Relaxed structures: Pnma SrZnO2(001) on Pm-3m KMnF3(111)

3 cells of SrZnO2(001) on 2 of KMnF3(111), with [100] along [1-10]; the film is strained by +1.7% and +1.4% in the plane and −1.0% along its normal. The learned potential PET-MAD placed the film on the substrate, for up to three pairs of terminations. DFT then relaxed up to 6 Å on each side of the interface, with the rest of the substrate held and the rest of the film rigid, and the same atoms of each slab alone.

The interface (48 F, 16 K, 16 Mn, 48 O, 24 Sr and 24 Zn atoms), relaxed in r2SCAN+rVV10:
176
Lattice="-2.9365 5.0862 0 -8.8096 -5.0862 0 0 0 53.76" pbc="T T F"
K -5.962 -0.056 6.839
K -3.025 5.032 6.838
F -7.216 -2.503 6.93
F -8.711 0.088 6.927
F -2.844 0.085 6.929
F -4.267 2.592 6.928
Mn -8.914 1.633 8.019
Mn -3.039 1.633 8.019
K -8.734 -1.653 8.981
F -5.687 -1.654 9.012
F -7.211 0.99 9.011
F -1.337 0.99 9.009
K -5.796 3.432 8.981
F -2.751 3.433 9.017
F -10.232 0.869 9.274
F -4.361 0.873 9.272
Mn -8.804 -5.083 10.246
Mn -5.868 0.003 10.245
F -7.37 -0.866 11.272
F -1.498 -0.864 11.272
F -8.848 -3.416 11.414
F -10.318 -0.868 11.415
F -4.445 -0.869 11.413
K -8.772 1.716 11.439
F -5.911 1.67 11.415
K -2.899 1.717 11.438
Mn -8.81 -1.695 12.462
Mn -2.936 -1.695 12.462
F -7.341 -2.543 13.661
F -4.405 -2.543 13.661
F -8.81 0 13.661
K -5.873 0 13.661
F -2.937 0 13.661
K 0 0 13.661
F -4.405 2.543 13.661
F -1.468 2.543 13.661
Mn -5.873 -3.391 14.86
Mn -2.937 1.695 14.86
F -7.341 -4.239 16.059
K -8.81 -1.695 16.059
F -5.873 -1.695 16.059
K -2.936 -1.695 16.059
F -7.341 0.848 16.059
F -4.405 0.848 16.059
F -1.468 0.848 16.059
F -2.937 3.391 16.059
Mn -5.873 0 17.258
Mn 0 0 17.258
F -8.81 -3.391 18.456
K -5.873 -3.391 18.456
F -10.278 -0.848 18.456
F -7.341 -0.848 18.456
F -4.405 -0.848 18.456
F -1.468 -0.848 18.456
F -5.873 1.695 18.456
K -2.937 1.695 18.456
Mn -8.843 -1.723 19.712
Mn -5.865 3.38 19.672
F -1.651 2.463 20.628
K -0.105 -0.015 20.721
F -7.443 2.464 20.726
K -5.734 -0.055 20.812
F -4.502 2.412 20.89
F -9.14 -0.079 20.982
F -2.939 -0.099 20.983
F -7.436 -2.599 21.05
Mn -8.735 1.608 22.031
Mn -2.931 1.743 22.122
F -7.251 0.487 22.894
F -1.119 1.154 22.963
F -2.912 3.67 22.997
F -4.412 0.782 23.212
F -5.721 -1.888 23.25
K -5.978 3.07 23.255
K -8.735 -1.652 23.468
Mn -5.728 -0.226 24.483
Mn -0.516 -0.043 24.469
F -10.297 -0.281 25.243
F -6.92 1.281 25.32
F -4.338 3.328 25.358
O -7.306 -1.735 25.959
O -4.341 -0.384 26.002
O -1.092 1.016 26.074
Zn -8.545 -2.912 26.878
Sr -8.558 0.372 26.915
Zn -2.787 0.429 26.852
Zn -5.75 -1.29 27.018
Sr -5.682 2.209 27.093
Sr -2.75 3.876 27.179
O -3.474 1.735 28.23
O -7.823 -4.172 28.335
O -4.966 -2.524 28.344
O -9.358 -1.67 28.257
O -6.431 0.055 28.326
O -2.051 -0.808 28.381
Sr -7.195 -2.033 29.628
Sr -4.263 -0.313 29.614
Sr -1.306 1.355 29.58
Zn -10.048 -0.361 29.65
Zn -7.184 1.305 29.667
Zn -4.238 3.005 29.678
O -5.532 1.88 30.648
O -2.591 3.591 30.605
O -8.467 0.184 30.68
O -8.518 -3.132 31.559
O -5.582 -1.437 31.559
O -2.645 0.259 31.559
Zn -6.887 -2.564 32.556
Sr -9.781 -0.946 32.581
Zn -3.951 -0.869 32.556
Sr -6.845 0.749 32.581
Zn -1.014 0.827 32.556
Sr -3.908 2.445 32.581
O -9.079 1.222 33.807
O -6.143 2.917 33.807
O -3.206 4.613 33.807
O -7.61 -1.322 33.989
O -4.674 0.374 33.989
O -1.737 2.069 33.989
Sr -8.312 -3.488 35.216
Sr -5.375 -1.793 35.216
Sr -2.439 -0.098 35.216
Zn -8.357 -0.022 35.24
Zn -5.42 1.674 35.24
Zn -2.484 3.369 35.24
O -9.987 -0.59 36.239
O -7.051 1.106 36.239
O -4.114 2.801 36.239
O -6.995 -2.4 37.163
O -4.059 -0.705 37.163
O -1.122 0.991 37.163
Zn -8.626 -2.972 38.161
Zn -5.689 -1.277 38.161
Zn -2.753 0.418 38.161
Sr -8.665 0.497 38.185
Sr -5.729 2.192 38.185
Sr -2.792 3.887 38.185
O -9.368 -1.67 39.412
O -6.432 0.025 39.412
O -3.495 1.72 39.412
O -7.901 -4.214 39.593
O -4.964 -2.519 39.593
O -2.027 -0.823 39.593
Sr -7.197 -2.047 40.82
Zn -10.092 -0.429 40.845
Sr -4.26 -0.351 40.82
Zn -7.156 1.267 40.845
Sr -1.324 1.344 40.82
Zn -4.219 2.962 40.845
O -8.463 0.143 41.843
O -5.526 1.839 41.843
O -2.59 3.534 41.843
O -8.526 -3.133 42.745
O -5.59 -1.438 42.745
O -2.653 0.258 42.745
Zn -6.863 -2.624 43.697
Zn -3.926 -0.929 43.697
Zn -0.99 0.767 43.697
Sr -9.739 -1.031 43.839
Sr -6.802 0.664 43.839
Sr -3.865 2.359 43.839
O -9.048 1.161 44.905
O -6.112 2.857 44.905
O -3.175 4.552 44.905
O -7.532 -1.465 45.261
O -4.596 0.231 45.261
O -1.659 1.926 45.261
Sr -8.201 -3.695 46.252
Sr -5.265 -1.999 46.252
Sr -2.328 -0.304 46.252
Zn -8.292 -0.145 46.541
Zn -5.356 1.55 46.541
Zn -2.419 3.246 46.541
O -9.999 -0.58 47.18
O -7.063 1.115 47.18
O -4.126 2.811 47.18

The strained slab of Pnma SrZnO2(001) alone (48 O, 24 Sr and 24 Zn atoms), relaxed in r2SCAN+rVV10:
96
Lattice="-2.9365 5.0862 0 -8.8096 -5.0862 0 0 0 34.56" pbc="T T F"
O -6.983 -2.731 6.798
O -4.046 -1.037 6.798
O -1.11 0.659 6.798
Zn -8.698 -3.152 7.435
Zn -5.761 -1.457 7.435
Zn -2.825 0.238 7.435
Sr -8.792 0.401 7.731
Sr -5.855 2.095 7.731
Sr -2.919 3.792 7.731
O -9.466 -1.823 8.71
O -6.53 -0.128 8.71
O -3.593 1.568 8.71
O -7.949 -4.45 9.076
O -5.012 -2.755 9.076
O -2.076 -1.059 9.076
Sr -7.258 -2.256 10.153
Sr -4.321 -0.561 10.153
Sr -1.385 1.136 10.153
Zn -10.137 -0.66 10.291
Zn -7.201 1.035 10.291
Zn -4.264 2.731 10.291
O -8.46 -0.174 11.23
O -5.524 1.522 11.23
O -2.587 3.217 11.23
O -8.531 -3.44 12.137
O -5.594 -1.745 12.137
O -2.658 -0.049 12.137
Zn -6.899 -2.872 13.134
Zn -3.963 -1.177 13.134
Zn -1.026 0.518 13.134
Sr -9.793 -1.254 13.16
Sr -6.857 0.441 13.16
Sr -3.92 2.136 13.16
O -9.091 0.914 14.386
O -6.155 2.609 14.386
O -3.218 4.304 14.386
O -7.622 -1.63 14.568
O -4.686 0.065 14.568
O -1.75 1.761 14.568
Sr -8.324 -3.797 15.795
Sr -5.387 -2.101 15.795
Sr -2.451 -0.406 15.795
Zn -8.369 -0.33 15.819
Zn -5.432 1.365 15.819
Zn -2.496 3.061 15.819
O -9.999 -0.898 16.817
O -7.063 0.797 16.817
O -4.126 2.493 16.817
O -7.007 -2.708 17.741
O -4.071 -1.013 17.741
O -1.134 0.683 17.741
Zn -8.638 -3.281 18.739
Zn -5.702 -1.585 18.739
Zn -2.765 0.11 18.739
Sr -8.677 0.188 18.764
Sr -5.741 1.884 18.764
Sr -2.804 3.579 18.764
O -9.381 -1.979 19.991
O -6.444 -0.283 19.991
O -3.508 1.412 19.991
O -7.913 -4.522 20.172
O -4.976 -2.827 20.172
O -2.04 -1.132 20.172
Sr -7.209 -2.355 21.399
Zn -10.104 -0.737 21.424
Sr -4.272 -0.66 21.399
Zn -7.168 0.959 21.424
Sr -1.336 1.036 21.399
Zn -4.231 2.654 21.424
O -8.475 -0.165 22.422
O -5.538 1.53 22.422
O -2.602 3.226 22.422
O -8.538 -3.441 23.324
O -5.602 -1.746 23.324
O -2.665 -0.051 23.324
Zn -6.875 -2.932 24.275
Zn -3.938 -1.237 24.275
Zn -1.002 0.459 24.275
Sr -9.751 -1.34 24.418
Sr -6.814 0.356 24.418
Sr -3.878 2.051 24.418
O -9.06 0.853 25.484
O -6.124 2.549 25.484
O -3.187 4.244 25.484
O -7.545 -1.773 25.84
O -4.608 -0.078 25.84
O -1.671 1.618 25.84
Sr -8.213 -4.003 26.831
Sr -5.277 -2.308 26.831
Sr -2.34 -0.612 26.831
Zn -8.305 -0.453 27.12
Zn -5.368 1.242 27.12
Zn -2.431 2.938 27.12
O -10.011 -0.888 27.758
O -7.075 0.807 27.758
O -4.138 2.502 27.758

The interface (48 F, 16 K, 16 Mn, 48 O, 24 Sr and 24 Zn atoms), relaxed in r2SCAN+rVV10:
176
Lattice="-2.9365 5.0862 0 -8.8096 -5.0862 0 0 0 56" pbc="T T F"
F -7.642 -1.028 7.479
F -4.706 4.061 7.48
Mn -8.79 -1.684 8.7
Mn -2.917 -1.684 8.7
F -4.446 -2.565 9.402
F -1.507 2.522 9.402
K -6.028 -0.085 9.512
K -0.154 -0.086 9.512
F -7.508 -2.682 9.819
F -9.007 -0.073 9.817
F -3.135 -0.071 9.816
F -4.57 2.405 9.819
Mn -5.908 -3.41 10.759
Mn -2.97 1.676 10.759
F -5.82 -1.673 11.825
F -7.292 0.884 11.824
F -1.419 0.884 11.824
F -2.883 3.412 11.826
K -8.839 -1.712 12.024
K -2.966 -1.712 12.024
F -10.224 0.875 12.045
F -4.35 0.876 12.045
Mn -5.873 0 12.997
Mn 0 0 12.997
F -8.81 -3.391 14.196
K -5.873 -3.391 14.196
F -10.278 -0.848 14.196
F -7.341 -0.848 14.196
F -4.405 -0.848 14.196
F -1.468 -0.848 14.196
F -5.873 1.695 14.196
K -2.937 1.695 14.196
Mn -8.81 -1.695 15.395
Mn -2.936 -1.695 15.395
F -7.341 -2.543 16.593
F -4.405 -2.543 16.593
F -8.81 0 16.593
K -5.873 0 16.593
F -2.937 0 16.593
K 0 0 16.593
F -4.405 2.543 16.593
F -1.468 2.543 16.593
Mn -5.873 -3.391 17.792
Mn -2.937 1.695 17.792
F -7.341 -4.239 18.991
K -8.81 -1.695 18.991
F -5.873 -1.695 18.991
K -2.936 -1.695 18.991
F -7.341 0.848 18.991
F -4.405 0.848 18.991
F -1.468 0.848 18.991
F -2.937 3.391 18.991
Mn -5.873 0 20.19
Mn 0 0 20.19
F -8.934 -3.286 21.238
F -5.671 1.748 21.3
F -4.433 -0.924 21.428
F -1.488 -0.763 21.45
F -7.398 -0.707 21.442
K -2.927 1.655 21.375
F -10.311 -0.766 21.503
K -8.738 1.689 21.485
Mn -8.823 -1.703 22.595
Mn -5.847 3.347 22.616
F -7.356 -2.8 23.481
K -11.673 0.01 23.635
K -5.914 -0.208 23.706
F -7.073 2.13 23.695
F -3.109 0.082 23.847
F -1.412 2.303 23.797
F -4.206 2.811 23.886
F -8.929 -0.158 24.146
Mn -2.925 1.75 25.105
F -5.818 -1.848 25.577
K -8.366 -2.172 25.656
K -3.119 -1.678 25.723
Mn -8.763 1.296 25.69
F -4.317 1.295 26.548
F -1.858 2.819 26.525
F -7.585 -0.014 26.717
O -7.201 -3.903 27.343
O -1.428 -0.51 27.512
O -4.224 -2.319 27.844
Zn -8.911 -4.467 28.291
Zn -5.96 -2.778 28.431
Zn -2.964 -1.051 28.527
Sr -5.981 0.684 28.46
Sr -3.129 2.434 28.539
Sr -9.009 -0.918 28.576
O -9.632 -3.131 29.595
O -6.77 -1.458 29.632
O -3.784 0.258 29.718
O -11.103 -0.602 29.861
O -8.257 1.021 29.928
O -5.185 2.785 29.981
Sr -7.5 -3.522 31.094
Zn -10.368 -1.918 31.121
Sr -4.529 -1.869 31.059
Zn -7.426 -0.236 31.143
Sr -1.587 -0.123 31.097
Zn -4.485 1.454 31.174
O -8.723 -1.406 32.108
O -5.787 0.288 32.122
O -2.81 2.006 32.119
O -8.777 -4.662 33.038
O -5.841 -2.967 33.038
O -2.904 -1.271 33.038
Zn -7.146 -4.095 34.035
Zn -4.21 -2.399 34.035
Zn -1.273 -0.704 34.035
Sr -10.04 -2.477 34.061
Sr -7.104 -0.781 34.061
Sr -4.167 0.914 34.061
O -9.338 -0.309 35.287
O -6.402 1.387 35.287
O -3.465 3.082 35.287
O -7.869 -2.852 35.469
O -4.933 -1.157 35.469
O -1.996 0.539 35.469
Zn -8.616 -1.552 36.72
Sr -11.507 0.068 36.696
Zn -5.679 0.143 36.72
Sr -8.571 1.763 36.696
Zn -2.743 1.839 36.72
Sr -5.634 3.458 36.696
O -10.246 -2.12 37.718
O -7.31 -0.425 37.718
O -4.373 1.271 37.718
O -7.254 -3.93 38.642
O -4.318 -2.235 38.642
O -1.381 -0.539 38.642
Zn -8.885 -4.503 39.64
Zn -5.948 -2.807 39.64
Zn -3.012 -1.112 39.64
Sr -8.924 -1.034 39.665
Sr -5.988 0.662 39.665
Sr -3.051 2.357 39.665
O -9.627 -3.201 40.892
O -6.691 -1.505 40.892
O -3.754 0.19 40.892
O -11.096 -0.658 41.073
O -8.159 1.037 41.073
O -5.223 2.732 41.073
Sr -7.455 -3.577 42.3
Zn -10.351 -1.959 42.324
Sr -4.519 -1.882 42.3
Zn -7.415 -0.264 42.324
Sr -1.583 -0.186 42.3
Zn -4.478 1.432 42.324
O -8.721 -1.387 43.323
O -5.785 0.308 43.323
O -2.848 2.004 43.323
O -8.785 -4.663 44.225
O -5.848 -2.968 44.225
O -2.912 -1.273 44.225
Zn -10.058 0.932 45.176
Zn -7.122 2.627 45.176
Zn -4.185 4.323 45.176
Sr -9.997 -2.562 45.319
Sr -7.061 -0.866 45.319
Sr -4.124 0.829 45.319
O -9.307 -0.369 46.385
O -6.371 1.326 46.385
O -3.434 3.022 46.385
O -7.791 -2.995 46.741
O -4.855 -1.3 46.741
O -1.918 0.396 46.741
Sr -11.396 -0.139 47.732
Sr -8.46 1.557 47.732
Sr -5.523 3.252 47.732
Zn -8.551 -1.675 48.021
Zn -5.615 0.02 48.021
Zn -2.678 1.716 48.021
O -10.258 -2.111 48.659
O -7.321 -0.415 48.659
O -4.385 1.28 48.659
